Relaxed surfaces of TaMo2Al2N6 (Cmcm)

Miller indices refer to the conventional cell with roughly a = 8.6 Å, b = 5.0 Å, c = 10.1 Å. A slab's termination, or an adsorbate's site, needn't be the most stable one. Unless it was free, the lattice is the bulk crystal's, which may come from another functional.

A (001) slab (6 Al, 6 Mo, 18 N and 3 Ta atoms), relaxed in r2SCAN:
33
Lattice="5.0091 0 0 2.5046 4.3358 0 0 0 29.9315" pbc="T T F"
Al 2.523 1.449 7.826
N 1.706 0.056 8.683
N 4.136 1.48 8.681
N 1.709 2.836 8.672
Mo 5.792 1.409 9.945
Mo 3.387 2.96 9.943
Ta 5.921 4.28 9.96
N 1.762 0.019 11.247
N 4.125 1.535 11.251
N 1.649 2.782 11.256
Al 2.5 1.455 12.454
Al 5.007 2.877 12.469
N 5.872 1.542 13.667
N 3.373 2.789 13.667
N 5.742 4.329 13.674
Ta 1.583 0.003 14.966
Mo 4.172 1.377 14.966
Mo 6.687 2.949 14.966
N 5.872 1.542 16.264
N 3.373 2.789 16.264
N 5.742 4.329 16.258
Al 2.5 1.455 17.477
Al 5.007 2.877 17.463
N 1.762 0.019 18.684
N 4.125 1.535 18.681
N 1.649 2.782 18.676
Mo 5.792 1.409 19.987
Mo 3.387 2.96 19.989
Ta 5.921 4.28 19.972
N 1.706 0.056 21.248
N 4.136 1.48 21.25
N 1.709 2.836 21.26
Al 2.523 1.449 22.105

A (001) slab with Al2 beyond the crystal's formula (10 Al, 8 Mo, 24 N and 4 Ta atoms), relaxed in r2SCAN:
46
Lattice="5.0072 0 0 -0.0039 8.6749 0 0 0 24.921" pbc="T T F"
Al 0.009 5.808 7.594
Al 0.026 2.847 7.738
Al 2.445 7.314 7.689
N 4.196 1.506 8.649
N 4.249 4.354 8.578
N 1.617 5.88 8.633
N 4.101 7.176 8.582
N 1.608 2.902 8.663
N 1.698 8.669 8.679
Mo 3.376 0.051 9.911
Mo 0.824 1.413 9.926
Ta 3.275 2.938 9.919
Mo 3.29 5.742 9.95
Mo 0.871 4.385 9.961
Ta 0.776 7.296 9.995
N 4.126 1.537 11.223
N 1.603 2.824 11.245
N 4.259 4.353 11.249
N 1.78 0.016 11.251
N 1.62 5.877 11.27
N 4.085 7.156 11.258
Al 0.008 2.893 12.442
Al 2.496 1.44 12.453
Al 4.995 5.782 12.479
Al 2.507 7.235 12.468
N 0.919 1.519 13.663
N 3.383 2.798 13.651
N 0.745 4.322 13.672
N 3.4 5.851 13.676
N 0.877 7.138 13.698
N 3.223 8.659 13.67
Ta 4.227 1.379 14.926
Mo 1.713 2.933 14.971
Mo 4.132 4.289 14.96
Ta 1.728 5.737 15.002
Mo 4.18 7.262 14.995
Mo 1.627 8.623 15.01
N 3.306 0.006 16.242
N 0.902 1.499 16.339
N 3.386 2.795 16.288
N 0.754 4.321 16.342
N 3.395 5.773 16.258
N 0.807 7.169 16.272
Al 2.558 1.36 17.232
Al 4.978 5.828 17.183
Al 4.994 2.867 17.327

A (001) slab with Al2Mo2N4Ta beyond the crystal's formula (12 Al, 12 Mo, 34 N and 6 Ta atoms), relaxed in r2SCAN:
64
Lattice="5.0072 0 0 -0.0039 8.6749 0 0 0 29.9315" pbc="T T F"
Al 2.471 1.461 7.71
Al 2.473 7.13 7.749
N 3.271 2.836 8.641
N 3.323 5.77 8.649
N 3.251 8.641 8.575
N 0.909 1.467 8.676
N 0.902 7.144 8.705
Ta 4.242 1.408 9.908
Mo 1.685 2.906 9.946
Mo 4.103 4.311 9.855
Mo 4.234 7.224 9.907
Ta 1.691 5.717 10.039
Mo 1.629 8.636 9.971
N 3.409 2.819 11.219
N 0.701 4.317 11.225
N 3.408 5.866 11.241
N 3.259 8.667 11.237
N 0.898 1.538 11.265
N 0.892 7.143 11.284
Al 2.51 1.464 12.458
Al 0.003 2.916 12.454
Al 4.992 5.781 12.471
Al 2.529 7.269 12.479
N 1.786 0.039 13.665
N 4.13 1.551 13.671
N 1.608 2.832 13.662
N 4.278 4.371 13.665
N 1.627 5.882 13.674
N 4.112 7.164 13.667
Mo 3.406 0.044 14.966
Mo 0.794 1.428 14.966
Ta 3.302 2.978 14.966
Mo 0.899 4.377 14.966
Mo 3.291 5.762 14.966
Ta 0.802 7.318 14.966
N 1.786 0.039 16.266
N 4.13 1.551 16.261
N 1.608 2.832 16.269
N 4.278 4.371 16.266
N 1.627 5.882 16.257
N 4.112 7.164 16.265
Al 2.51 1.464 17.473
Al 0.003 2.916 17.478
Al 4.992 5.781 17.461
Al 2.529 7.269 17.452
N 0.892 7.143 18.647
N 0.898 1.538 18.666
N 3.409 2.819 18.712
N 0.701 4.317 18.706
N 3.408 5.866 18.69
N 3.259 8.667 18.695
Ta 1.691 5.717 19.892
Ta 4.242 1.408 20.023
Mo 1.685 2.906 19.985
Mo 4.234 7.224 20.024
Mo 1.629 8.636 19.96
Mo 4.103 4.311 20.077
N 0.902 7.144 21.226
N 0.909 1.467 21.255
N 3.271 2.836 21.29
N 3.323 5.77 21.282
N 3.251 8.641 21.357
Al 2.471 1.461 22.221
Al 2.473 7.13 22.182
